Relaxed structures from a DFT study of Cl at the coincidence interface of Ir(111) with Ta-terminated WC-type TaN(0001)

They can include metastable forms and reference structures, such as a clean host or a free molecule. Learned potentials proposed many of the starting structures, and made any amorphous part.

A slab (ClIr96N39Ta52, net moment 3.7 μB), relaxed in r2SCAN with the first 42 atoms held:
188
Lattice="10.8748 0 0 -5.4374 9.4178 0 0 0 34.94" pbc="T T F"
N 0.794 2.904 13.614
N 3.691 3.576 13.62
N -1.304 5.081 13.62
N 1.628 5.771 13.597
N 4.528 6.481 13.614
N -0.437 7.926 13.614
N 2.497 8.654 13.62
N 2.89 0.687 13.651
N 5.841 1.395 13.658
N 8.748 2.189 13.658
N 6.608 4.309 13.658
N -3.405 7.219 13.651
N 5.399 9.405 13.651
Ta 4.644 0.145 15.103
Ta 7.623 0.894 15.105
Ta -0.446 1.777 15.103
Ta 2.394 2.377 15.102
Ta 5.282 3.017 15.105
Ta 8.292 3.983 15.105
Ta 0.354 4.648 15.075
Ta 3.237 5.228 15.075
Ta 6.123 5.971 15.103
Ta -1.693 6.804 15.102
Ta 1.293 7.435 15.075
Ta 4.184 8.131 15.102
Ta -3.809 8.91 15.086
Ir 1.628 5.771 17.238
Ir 1.616 1.017 17.322
Ir 0.355 3.316 17.318
Ir 3.124 3.526 17.295
Ir -1.064 5.597 17.295
Ir 4.391 5.895 17.318
Ir 0.139 8.101 17.318
Ir 5.751 8.137 17.322
Ir -2.483 8.158 17.322
Ir 2.824 8.189 17.295
Ir 9.727 0.962 17.374
Ir 4.289 1.16 17.374
Ir 7.18 5.771 17.374
Ir 6.96 1.103 17.509
Ir 8.442 3.304 17.509
Ir 5.795 3.487 17.509
Cl -0.04 6.247 4.606
Ta 4.542 0.261 6.518
Ta 7.475 0.928 6.514
Ta -0.464 1.674 6.506
Ta 2.457 2.403 6.512
Ta 5.393 3.114 6.515
Ta 8.288 3.802 6.518
Ta 0.373 4.549 6.476
Ta 3.351 5.276 6.511
Ta 6.246 6.012 6.513
Ta -1.728 6.742 6.48
Ta 1.214 7.473 6.476
Ta 4.13 8.181 6.504
Ta -3.8 8.905 6.507
N 1.628 5.771 7.947
N 2.881 0.703 7.973
N 5.809 1.423 7.979
N 8.735 2.144 7.974
N 0.79 2.869 7.96
N 3.722 3.597 7.974
N 6.648 4.318 7.978
N -1.302 5.045 7.953
N 4.563 6.495 7.97
N -3.393 7.222 7.964
N -0.466 7.945 7.953
N 2.468 8.67 7.96
N 5.394 9.394 7.965
Ta 0.372 4.564 9.341
Ta -1.719 6.737 9.347
Ta 1.211 7.461 9.341
Ta 4.556 0.214 9.364
Ta 7.485 0.941 9.366
Ta -0.464 1.665 9.361
Ta 2.465 2.389 9.361
Ta 5.393 3.112 9.369
Ta 8.32 3.84 9.364
Ta 3.3 5.287 9.353
Ta 6.229 6.011 9.364
Ta 4.141 8.186 9.357
Ta -3.81 8.912 9.362
N 2.884 0.696 10.801
N 5.816 1.421 10.803
N 8.739 2.152 10.802
N 0.791 2.875 10.788
N 3.72 3.589 10.793
N 6.643 4.32 10.803
N -1.305 5.05 10.784
N 1.626 5.771 10.772
N 4.556 6.497 10.791
N -3.392 7.218 10.798
N -0.463 7.941 10.784
N 2.469 8.67 10.789
N 5.394 9.396 10.798
Ta 4.565 0.208 12.232
Ta 7.494 0.944 12.238
Ta -0.461 1.677 12.232
Ta 2.465 2.384 12.227
Ta 5.391 3.104 12.239
Ta 8.313 3.846 12.237
Ta 0.37 4.57 12.21
Ta 3.297 5.282 12.213
Ta 6.219 6.008 12.233
Ta -1.723 6.738 12.224
Ta 1.217 7.46 12.21
Ta 4.142 8.189 12.227
Ta -3.809 8.91 12.234
Ir 0.256 0.257 19.609
Ir 2.977 0.299 19.609
Ir 8.369 0.262 19.647
Ir 1.657 2.651 19.619
Ir 4.362 2.689 19.647
Ir -2.408 4.945 19.648
Ir 0.296 4.965 19.613
Ir 2.993 5.02 19.614
Ir -3.784 7.34 19.609
Ir -1.087 7.307 19.62
Ir 1.597 7.329 19.614
Ir 4.317 7.356 19.619
Ir 5.651 0.264 19.651
Ir -1.048 2.591 19.65
Ir 7.067 2.631 19.712
Ir 5.722 5.043 19.651
Ir 0.289 1.834 21.839
Ir 2.995 1.851 21.842
Ir -1.068 4.182 21.845
Ir 1.645 4.2 21.836
Ir 4.356 4.229 21.845
Ir -2.446 6.55 21.842
Ir 0.262 6.544 21.836
Ir 2.984 6.57 21.836
Ir 5.711 6.579 21.839
Ir -3.807 8.91 21.831
Ir -1.11 8.901 21.84
Ir 1.603 8.903 21.846
Ir 4.343 8.913 21.843
Ir 5.697 1.848 21.861
Ir 8.433 1.836 21.861
Ir 7.075 4.212 21.861
Ir 1.633 1.062 24.075
Ir 4.346 1.057 24.072
Ir 7.066 1.059 24.069
Ir 9.793 1.062 24.072
Ir 0.277 3.417 24.067
Ir 2.991 3.417 24.066
Ir 5.706 3.42 24.069
Ir 8.432 3.417 24.068
Ir -1.089 5.77 24.066
Ir 1.63 5.771 24.057
Ir 4.346 5.777 24.068
Ir 7.064 5.777 24.071
Ir -2.45 8.125 24.076
Ir 0.268 8.122 24.068
Ir 2.989 8.128 24.066
Ir 5.709 8.128 24.075
Ir 0.274 0.278 26.282
Ir 2.991 0.276 26.281
Ir 5.709 0.276 26.278
Ir 8.429 0.278 26.277
Ir -1.085 2.633 26.278
Ir 1.634 2.633 26.279
Ir 4.35 2.631 26.276
Ir 7.069 2.633 26.276
Ir -2.448 4.987 26.276
Ir 0.274 4.986 26.276
Ir 2.99 4.989 26.276
Ir 5.708 4.989 26.278
Ir -3.808 7.342 26.282
Ir -1.089 7.338 26.279
Ir 1.63 7.34 26.276
Ir 4.348 7.344 26.279
Ir 5.71 1.847 28.449
Ir 8.429 1.848 28.448
Ir -1.086 4.201 28.448
Ir 1.635 4.202 28.448
Ir 4.352 4.203 28.448
Ir 7.069 4.203 28.448
Ir 0.271 6.555 28.448
Ir 2.99 6.558 28.448
Ir 1.631 8.912 28.448
Ir 0.274 1.849 28.451
Ir 2.994 1.846 28.452
Ir -2.449 6.555 28.451
Ir 5.708 6.557 28.451
Ir -3.806 8.911 28.453
Ir -1.086 8.909 28.451
Ir 4.351 8.914 28.452

A slab (ClIr96N39Ta52, net moment 3.9 μB), relaxed in r2SCAN with the first 42 atoms held:
188
Lattice="10.8748 0 0 -5.4374 9.4178 0 0 0 34.94" pbc="T T F"
N 0.794 2.904 13.614
N 3.691 3.576 13.62
N -1.304 5.081 13.62
N 1.628 5.771 13.597
N 4.528 6.481 13.614
N -0.437 7.926 13.614
N 2.497 8.654 13.62
N 2.89 0.687 13.651
N 5.841 1.395 13.658
N 8.748 2.189 13.658
N 6.608 4.309 13.658
N -3.405 7.219 13.651
N 5.399 9.405 13.651
Ta 4.644 0.145 15.103
Ta 7.623 0.894 15.105
Ta -0.446 1.777 15.103
Ta 2.394 2.377 15.102
Ta 5.282 3.017 15.105
Ta 8.292 3.983 15.105
Ta 0.354 4.648 15.075
Ta 3.237 5.228 15.075
Ta 6.123 5.971 15.103
Ta -1.693 6.804 15.102
Ta 1.293 7.435 15.075
Ta 4.184 8.131 15.102
Ta -3.809 8.91 15.086
Ir 1.628 5.771 17.238
Ir 1.616 1.017 17.322
Ir 0.355 3.316 17.318
Ir 3.124 3.526 17.295
Ir -1.064 5.597 17.295
Ir 4.391 5.895 17.318
Ir 0.139 8.101 17.318
Ir 5.751 8.137 17.322
Ir -2.483 8.158 17.322
Ir 2.824 8.189 17.295
Ir 9.727 0.962 17.374
Ir 4.289 1.16 17.374
Ir 7.18 5.771 17.374
Ir 6.96 1.103 17.509
Ir 8.442 3.304 17.509
Ir 5.795 3.487 17.509
Ta 4.556 0.216 6.505
Ta 7.484 0.942 6.506
Ta -0.464 1.665 6.505
Ta 2.465 2.388 6.504
Ta 5.393 3.113 6.506
Ta 8.319 3.838 6.506
Ta 0.372 4.562 6.5
Ta 3.302 5.287 6.5
Ta 6.229 6.012 6.505
Ta -1.72 6.736 6.504
Ta 1.209 7.462 6.5
Ta 4.138 8.186 6.504
Ta -3.809 8.909 6.507
N 2.883 0.697 7.97
N 5.812 1.423 7.971
N 8.739 2.149 7.971
N 0.792 2.872 7.966
N 3.72 3.595 7.966
N 6.646 4.321 7.971
N -1.302 5.046 7.966
N 1.628 5.77 7.961
N 4.557 6.495 7.966
N -3.393 7.22 7.97
N -0.464 7.944 7.966
N 2.466 8.67 7.966
N 5.394 9.394 7.97
Ta 4.557 0.215 9.36
Ta 7.486 0.942 9.361
Ta -0.463 1.667 9.36
Ta 2.465 2.388 9.357
Ta 5.393 3.112 9.361
Ta 8.318 3.84 9.361
Ta 0.372 4.564 9.351
Ta 3.301 5.286 9.351
Ta 6.227 6.012 9.36
Ta -1.72 6.737 9.357
Ta 1.211 7.462 9.351
Ta 4.139 8.187 9.357
Ta -3.809 8.91 9.362
N 2.886 0.696 10.799
N 5.815 1.421 10.8
N 8.738 2.153 10.799
N 0.792 2.873 10.789
N 3.721 3.59 10.789
N 6.643 4.319 10.8
N -1.307 5.048 10.789
N 1.628 5.771 10.778
N 4.555 6.495 10.789
N -3.395 7.218 10.799
N -0.463 7.943 10.789
N 2.47 8.673 10.789
N 5.394 9.397 10.799
Ta 4.565 0.209 12.232
Ta 7.494 0.944 12.236
Ta -0.461 1.677 12.231
Ta 2.466 2.384 12.226
Ta 5.391 3.104 12.236
Ta 8.312 3.846 12.236
Ta 0.37 4.569 12.212
Ta 3.297 5.282 12.212
Ta 6.218 6.008 12.232
Ta -1.724 6.738 12.226
Ta 1.217 7.461 12.212
Ta 4.142 8.189 12.226
Ta -3.809 8.91 12.234
Ir 0.256 0.257 19.608
Ir 2.977 0.299 19.609
Ir 8.369 0.263 19.647
Ir -1.049 2.591 19.65
Ir 1.657 2.65 19.619
Ir 4.362 2.688 19.646
Ir -2.411 4.944 19.649
Ir 0.295 4.966 19.615
Ir 2.994 5.019 19.615
Ir -3.786 7.341 19.609
Ir -1.086 7.306 19.62
Ir 1.596 7.327 19.614
Ir 4.317 7.356 19.619
Ir 5.65 0.266 19.652
Ir 7.066 2.631 19.712
Ir 5.722 5.042 19.65
Ir 0.288 1.834 21.839
Ir 2.995 1.851 21.845
Ir -1.073 4.18 21.847
Ir 1.647 4.197 21.837
Ir 4.355 4.228 21.846
Ir -2.45 6.549 21.843
Ir 0.261 6.543 21.821
Ir 2.985 6.568 21.836
Ir 5.71 6.577 21.842
Ir -3.809 8.91 21.832
Ir -1.111 8.904 21.841
Ir 1.603 8.906 21.846
Ir 4.342 8.913 21.842
Ir 5.695 1.849 21.861
Ir 8.431 1.836 21.864
Ir 7.073 4.212 21.861
Ir 1.622 5.774 24.05
Ir 1.631 1.062 24.073
Ir 4.346 1.053 24.075
Ir 7.063 1.055 24.072
Ir 9.792 1.062 24.07
Ir 0.275 3.419 24.067
Ir 2.988 3.42 24.07
Ir 5.704 3.42 24.064
Ir 8.432 3.419 24.073
Ir -1.084 5.773 24.059
Ir 4.34 5.777 24.072
Ir 7.067 5.776 24.075
Ir -2.449 8.123 24.076
Ir 0.266 8.114 24.061
Ir 2.983 8.125 24.066
Ir 5.707 8.127 24.073
Ir 0.272 0.278 26.275
Ir 2.989 0.276 26.277
Ir 5.706 0.3 26.315
Ir 8.427 0.278 26.271
Ir -1.087 2.631 26.273
Ir 1.632 2.632 26.274
Ir 4.35 2.632 26.271
Ir 7.064 2.633 26.271
Ir -2.471 4.975 26.313
Ir 0.272 4.988 26.266
Ir 3.009 4.976 26.313
Ir 5.705 4.986 26.274
Ir -3.81 7.342 26.277
Ir -1.089 7.336 26.268
Ir 1.626 7.339 26.265
Ir 4.346 7.344 26.273
Ir 2.958 1.827 28.442
Ir 8.462 1.827 28.438
Ir 0.272 1.851 28.45
Ir -1.073 4.2 28.446
Ir 1.615 4.203 28.447
Ir -2.443 6.569 28.45
Ir 0.269 6.554 28.441
Ir 2.978 6.572 28.447
Ir 5.706 6.597 28.441
Ir -1.096 8.894 28.449
Ir 1.636 8.897 28.446
Ir 5.709 1.794 28.475
Ir 4.304 4.23 28.474
Ir 7.11 4.226 28.474
Ir -3.805 8.909 28.453
Ir 4.347 8.912 28.451
Cl 5.704 3.419 30.359

A slab (ClIr95N39Ta52, net moment 1.3 μB), relaxed in r2SCAN with the first 42 atoms held:
187
Lattice="10.8748 0 0 -5.4374 9.4178 0 0 0 34.94" pbc="T T F"
N 0.794 2.904 13.614
N 3.691 3.576 13.62
N -1.304 5.081 13.62
N 1.628 5.771 13.597
N 4.528 6.481 13.614
N -0.437 7.926 13.614
N 2.497 8.654 13.62
N 2.89 0.687 13.651
N 5.841 1.395 13.658
N 8.748 2.189 13.658
N 6.608 4.309 13.658
N -3.405 7.219 13.651
N 5.399 9.405 13.651
Ta 4.644 0.145 15.103
Ta 7.623 0.894 15.105
Ta -0.446 1.777 15.103
Ta 2.394 2.377 15.102
Ta 5.282 3.017 15.105
Ta 8.292 3.983 15.105
Ta 0.354 4.648 15.075
Ta 3.237 5.228 15.075
Ta 6.123 5.971 15.103
Ta -1.693 6.804 15.102
Ta 1.293 7.435 15.075
Ta 4.184 8.131 15.102
Ta -3.809 8.91 15.086
Ir 1.628 5.771 17.238
Ir 1.616 1.017 17.322
Ir 0.355 3.316 17.318
Ir 3.124 3.526 17.295
Ir -1.064 5.597 17.295
Ir 4.391 5.895 17.318
Ir 0.139 8.101 17.318
Ir 5.751 8.137 17.322
Ir -2.483 8.158 17.322
Ir 2.824 8.189 17.295
Ir 9.727 0.962 17.374
Ir 4.289 1.16 17.374
Ir 7.18 5.771 17.374
Ir 6.96 1.103 17.509
Ir 8.442 3.304 17.509
Ir 5.795 3.487 17.509
Cl 5.812 1.424 4.737
Ta 4.499 0.159 6.497
Ta 7.562 0.92 6.497
Ta -0.469 1.66 6.512
Ta 2.422 2.396 6.509
Ta 5.372 3.192 6.497
Ta 8.348 3.872 6.511
Ta 0.372 4.562 6.501
Ta 3.31 5.285 6.507
Ta 6.228 6.01 6.51
Ta -1.721 6.744 6.511
Ta 1.225 7.419 6.505
Ta 4.137 8.188 6.508
Ta -3.807 8.909 6.511
N 5.811 1.423 7.918
N 2.876 0.69 7.968
N 8.75 2.146 7.968
N 0.799 2.872 7.97
N 3.718 3.606 7.964
N 6.643 4.332 7.968
N -1.306 5.04 7.97
N 1.624 5.777 7.965
N 4.557 6.496 7.971
N -3.394 7.22 7.975
N -0.473 7.936 7.964
N 2.477 8.667 7.964
N 5.394 9.393 7.974
Ta 4.558 0.216 9.351
Ta 7.485 0.942 9.352
Ta -0.46 1.665 9.366
Ta 2.47 2.387 9.357
Ta 5.393 3.111 9.352
Ta 8.315 3.836 9.361
Ta 0.372 4.564 9.354
Ta 3.302 5.289 9.356
Ta 6.225 6.013 9.365
Ta -1.723 6.736 9.362
Ta 1.209 7.466 9.351
Ta 4.141 8.188 9.362
Ta -3.809 8.908 9.367
N 2.888 0.696 10.798
N 5.815 1.421 10.788
N 8.737 2.153 10.799
N 0.794 2.873 10.789
N 3.722 3.589 10.789
N 6.642 4.317 10.799
N -1.308 5.047 10.789
N 1.627 5.772 10.778
N 4.555 6.495 10.792
N -3.395 7.218 10.801
N -0.463 7.945 10.788
N 2.469 8.675 10.789
N 5.394 9.397 10.801
Ta 4.566 0.209 12.229
Ta 7.493 0.944 12.233
Ta -0.462 1.677 12.233
Ta 2.467 2.384 12.226
Ta 5.391 3.103 12.233
Ta 8.312 3.845 12.236
Ta 0.37 4.569 12.213
Ta 3.297 5.282 12.214
Ta 6.218 6.007 12.233
Ta -1.723 6.738 12.228
Ta 1.216 7.461 12.212
Ta 4.142 8.19 12.228
Ta -3.809 8.91 12.236
Ir 0.255 0.256 19.61
Ir 2.978 0.298 19.61
Ir 8.368 0.262 19.646
Ir -1.048 2.59 19.647
Ir 1.657 2.651 19.616
Ir 4.361 2.689 19.643
Ir -2.41 4.944 19.649
Ir 0.295 4.963 19.61
Ir 2.992 5.02 19.611
Ir -3.786 7.34 19.623
Ir -1.088 7.307 19.62
Ir 1.596 7.327 19.61
Ir 4.315 7.357 19.62
Ir 5.651 0.263 19.65
Ir 7.065 2.631 19.711
Ir 5.722 5.042 19.652
Ir 0.288 1.835 21.835
Ir 2.994 1.853 21.838
Ir -1.067 4.18 21.842
Ir 1.644 4.199 21.839
Ir 4.351 4.227 21.842
Ir 0.262 6.54 21.832
Ir 2.98 6.568 21.831
Ir 5.705 6.575 21.849
Ir -3.809 8.916 21.841
Ir -1.112 8.899 21.838
Ir 1.601 8.902 21.843
Ir 4.34 8.912 21.84
Ir 5.695 1.848 21.858
Ir 8.431 1.835 21.858
Ir 7.074 4.211 21.858
Ir -2.443 6.546 21.853
Ir 1.631 1.059 24.068
Ir 4.342 1.058 24.069
Ir 7.065 1.057 24.066
Ir 9.794 1.065 24.068
Ir 0.28 3.418 24.069
Ir 2.984 3.419 24.067
Ir 5.7 3.419 24.066
Ir 8.434 3.416 24.065
Ir -1.091 5.769 24.06
Ir 1.628 5.765 24.058
Ir 4.346 5.776 24.061
Ir 7.063 5.769 24.077
Ir -2.446 8.127 24.082
Ir 0.268 8.117 24.064
Ir 2.985 8.123 24.062
Ir 5.701 8.13 24.082
Ir 0.277 0.281 26.267
Ir 2.981 0.278 26.266
Ir 5.708 0.276 26.269
Ir 8.425 0.276 26.266
Ir -1.064 2.645 26.282
Ir 4.325 2.644 26.28
Ir 7.066 2.629 26.267
Ir 1.631 2.665 26.329
Ir -2.444 4.99 26.261
Ir 0.301 4.967 26.328
Ir 2.959 4.97 26.326
Ir 5.699 4.991 26.263
Ir -3.81 7.34 26.273
Ir -1.091 7.329 26.264
Ir 1.628 7.311 26.279
Ir 4.346 7.335 26.265
Ir 0.246 1.807 28.424
Ir 3.017 1.801 28.425
Ir 5.704 1.847 28.445
Ir 8.432 1.85 28.445
Ir -1.14 4.198 28.421
Ir 4.398 4.198 28.421
Ir 7.066 4.201 28.443
Ir 5.696 6.55 28.441
Ir -2.443 6.55 28.44
Ir 0.244 6.598 28.421
Ir 3.011 6.6 28.421
Ir -3.809 8.92 28.443
Ir -1.09 8.909 28.444
Ir 1.626 8.904 28.444
Ir 4.347 8.913 28.446
